Monoclinic Ba3Zn2Sb4 from first principles

This crystal was modelled from Ba3Zn2P4 (C2/m; itself a constructed crystal) by replacing P by Sb.

We optimised the atoms and lattice with plane-wave r2SCAN, keeping the symmetry. For comparison we relaxed it with the hybrid HSE06, PBEsol and the machine-learned potential MACE-MPA-0.

Computing times, on virtual CPUs of a shared AMD EPYC server
Method | k-points | One run
r2SCAN | 7×5×7 | 1.8 min on 2 CPUs
PBEsol | 7×5×7 | 94 s on 1 CPU
r2SCAN+SOC | 7×5×7 | 85 s on 6 CPUs
HSE06 | 7×5×7 | 60 s on 12 CPUs
HISS | 7×5×7 | 69 s on 12 CPUs
MACE-MPA-0 | n/a | under 1 s on 1 CPU
One run is the wall time to compute the 9-atom cell from scratch, at fixed geometry with those k-points, plus any analysis of its bands, orbitals and charges, which differs between methods.

Property | Method and value
Formation energy (eV/atom) | r2SCAN gives −0.926, HSE06 gives −0.898, PBEsol gives −0.767, MACE-MPA-0 gives −0.753
Volume per atom (Å³) | r2SCAN gives 33.76, HSE06 gives 33.71, PBEsol gives 32.15, MACE-MPA-0 gives 34.28
Bulk modulus (GPa) | HSE06 gives 34, PBEsol gives 36, MACE-MPA-0 gives 26
Shear modulus (GPa) | HSE06 gives 21, PBEsol gives 21, MACE-MPA-0 gives 16
Debye temperature from elasticity (K) | HSE06 gives 195, PBEsol gives 196, MACE-MPA-0 gives 174
Highest TO phonon at Γ (cm⁻¹) | r2SCAN gives 179, HSE06 gives 187, PBEsol gives 176, MACE-MPA-0 gives 171

It has no band gap in r2SCAN. It has none in HSE06 either.

At 0 K, r2SCAN finds no imaginary vibration at the zone centre.

The crystal is monoclinic, C2/m (No. 12), with a = 17.932 Å, b = 4.778 Å, c = 7.719 Å, β = 113.3°. Its sites are Sb 4i (0.2061, 0, 0.167), 4i (0.4906, 0, 0.310); Zn 4i (0.3308, 0, 0.040); Ba 2a (0, 0, 0), 4i (0.1444, 0, 0.596).